Relaxed structures from a DFT study of SO2 adsorbed on bare Cu(111)

They can include metastable forms and reference structures, such as a clean host or a free molecule. Learned potentials proposed many of the starting structures, and made any amorphous part.

A slab (Cu64O2S), relaxed in r2SCAN+rVV10 with the first 32 atoms held:
67
Lattice="10.07 0 0 -5.035 8.7209 0 0 0 23" pbc="T T F"
Cu 0 1.454 5
Cu 2.518 1.454 5
Cu 5.035 1.454 5
Cu 7.553 1.454 5
Cu -1.259 3.634 5
Cu 1.259 3.634 5
Cu 3.776 3.634 5
Cu 6.294 3.634 5
Cu -2.518 5.814 5
Cu 0 5.814 5
Cu 2.518 5.814 5
Cu 5.035 5.814 5
Cu -3.776 7.994 5
Cu -1.259 7.994 5
Cu 1.259 7.994 5
Cu 3.776 7.994 5
Cu 1.259 0.727 7.056
Cu 3.776 0.727 7.056
Cu 6.294 0.727 7.056
Cu 8.811 0.727 7.056
Cu 0 2.907 7.056
Cu 2.518 2.907 7.056
Cu 5.035 2.907 7.056
Cu 7.553 2.907 7.056
Cu -1.259 5.087 7.056
Cu 1.259 5.087 7.056
Cu 3.776 5.087 7.056
Cu 6.294 5.087 7.056
Cu -2.518 7.267 7.056
Cu 0 7.267 7.056
Cu 2.518 7.267 7.056
Cu 5.035 7.267 7.056
Cu 2.502 0.008 9.118
Cu 5.002 0.007 9.107
Cu 7.52 0.019 9.083
Cu 10.043 0.018 9.084
Cu 1.231 2.2 9.087
Cu 3.74 2.199 9.088
Cu 6.264 2.195 9.09
Cu 8.784 2.193 9.084
Cu -0.035 4.391 9.106
Cu 2.479 4.401 9.122
Cu 4.998 4.375 9.093
Cu 7.522 4.376 9.088
Cu -1.289 6.563 9.106
Cu 1.223 6.562 9.144
Cu 3.717 6.552 9.123
Cu 6.253 6.56 9.085
Cu -0.031 1.475 11.122
Cu 2.478 1.47 11.127
Cu 4.986 1.504 11.111
Cu 7.529 1.506 11.119
Cu -1.321 3.624 11.109
Cu 1.212 3.624 11.113
Cu 3.737 3.643 11.119
Cu 6.243 3.653 11.123
Cu -2.612 5.812 11.095
Cu -0.116 5.763 11.14
Cu 4.997 5.83 11.117
Cu -3.818 8.013 11.121
Cu 3.773 8.044 11.1
Cu 1.27 8.124 11.125
Cu 2.491 5.807 11.236
Cu -1.308 8.013 11.187
O -0.331 6.771 12.902
O 2.115 6.253 13.169
S 1.074 7.375 13.237

A slab (Cu64O2S), relaxed in rev-vdW-DF2 with the first 32 atoms held:
67
Lattice="10.204 0 0 -5.102 8.8369 0 0 0 23.3059" pbc="T T F"
Cu 0 1.473 5.066
Cu 2.551 1.473 5.066
Cu 5.102 1.473 5.066
Cu 7.653 1.473 5.066
Cu -1.276 3.682 5.066
Cu 1.276 3.682 5.066
Cu 3.826 3.682 5.066
Cu 6.378 3.682 5.066
Cu -2.551 5.891 5.066
Cu 0 5.891 5.066
Cu 2.551 5.891 5.066
Cu 5.102 5.891 5.066
Cu -3.826 8.1 5.066
Cu -1.276 8.1 5.066
Cu 1.276 8.1 5.066
Cu 3.826 8.1 5.066
Cu 1.276 0.737 7.15
Cu 3.826 0.737 7.15
Cu 6.378 0.737 7.15
Cu 8.928 0.737 7.15
Cu 0 2.946 7.15
Cu 2.551 2.946 7.15
Cu 5.102 2.946 7.15
Cu 7.653 2.946 7.15
Cu -1.276 5.155 7.15
Cu 1.276 5.155 7.15
Cu 3.826 5.155 7.15
Cu 6.378 5.155 7.15
Cu -2.551 7.364 7.15
Cu 0 7.364 7.15
Cu 2.552 7.364 7.15
Cu 5.102 7.364 7.15
Cu 2.521 0.02 9.206
Cu 5.08 0.005 9.219
Cu 7.614 0.011 9.221
Cu 10.172 0.019 9.204
Cu 1.244 2.232 9.206
Cu 3.794 2.224 9.206
Cu 6.348 2.222 9.21
Cu 8.9 2.225 9.206
Cu 5.071 4.432 9.209
Cu 7.624 4.435 9.208
Cu -0.032 4.454 9.234
Cu 2.519 4.455 9.235
Cu -1.293 6.643 9.228
Cu 3.781 6.641 9.229
Cu 6.348 6.65 9.201
Cu 1.245 6.641 9.273
Cu -1.343 8.146 11.249
Cu 3.822 8.148 11.249
Cu -0.032 1.496 11.272
Cu 2.509 1.496 11.272
Cu 5.06 1.507 11.266
Cu 7.624 1.509 11.273
Cu -1.33 3.677 11.264
Cu 1.238 3.678 11.258
Cu 3.806 3.677 11.261
Cu 6.341 3.695 11.272
Cu -2.619 5.901 11.253
Cu -0.099 5.869 11.335
Cu 2.578 5.869 11.344
Cu 5.098 5.904 11.251
Cu -3.864 8.126 11.263
Cu 1.243 8.185 11.315
O -0.038 6.436 13.297
O 2.484 6.407 13.309
S 1.232 7.295 13.462

A slab (Cu64O2S), relaxed in vdW-DF2 with the first 32 atoms held:
67
Lattice="10.6168 0 0 -5.3084 9.1944 0 0 0 24.2489" pbc="T T F"
Cu 0 1.533 5.271
Cu 2.655 1.533 5.271
Cu 5.308 1.533 5.271
Cu 7.963 1.533 5.271
Cu -1.327 3.831 5.271
Cu 1.327 3.831 5.271
Cu 3.981 3.831 5.271
Cu 6.636 3.831 5.271
Cu -2.655 6.13 5.271
Cu 0 6.13 5.271
Cu 2.655 6.13 5.271
Cu 5.308 6.13 5.271
Cu -3.981 8.428 5.271
Cu -1.327 8.428 5.271
Cu 1.327 8.428 5.271
Cu 3.981 8.428 5.271
Cu 1.327 0.766 7.439
Cu 3.981 0.766 7.439
Cu 6.636 0.766 7.439
Cu 9.289 0.766 7.439
Cu 0 3.065 7.439
Cu 2.655 3.065 7.439
Cu 5.308 3.065 7.439
Cu 7.963 3.065 7.439
Cu -1.327 5.363 7.439
Cu 1.327 5.363 7.439
Cu 3.981 5.363 7.439
Cu 6.636 5.363 7.439
Cu -2.655 7.662 7.439
Cu 0 7.662 7.439
Cu 2.655 7.662 7.439
Cu 5.308 7.662 7.439
Cu 2.633 0.015 9.567
Cu 10.598 0.014 9.565
Cu 1.307 2.317 9.569
Cu 3.96 2.305 9.57
Cu 6.617 2.305 9.579
Cu 9.271 2.306 9.57
Cu -0.021 4.633 9.61
Cu 2.632 4.633 9.61
Cu 5.288 4.605 9.576
Cu 7.944 4.607 9.575
Cu -1.327 6.903 9.604
Cu 3.938 6.901 9.607
Cu 6.616 6.913 9.564
Cu -0.003 9.187 9.596
Cu 2.62 9.192 9.597
Cu 1.306 6.904 9.685
Cu -0.011 1.546 11.732
Cu 2.625 1.546 11.733
Cu 5.277 1.567 11.729
Cu 7.957 1.571 11.734
Cu -1.376 3.801 11.722
Cu 1.305 3.804 11.71
Cu 3.987 3.8 11.719
Cu 6.615 3.834 11.735
Cu -2.722 6.129 11.708
Cu 5.334 6.132 11.706
Cu -4.001 8.446 11.725
Cu -1.396 8.479 11.691
Cu 4.011 8.483 11.689
Cu -0.128 6.057 11.802
Cu 2.736 6.059 11.808
Cu 1.317 8.564 11.809
O 2.562 6.633 13.819
O 0.014 6.687 13.803
S 1.305 7.526 14.037
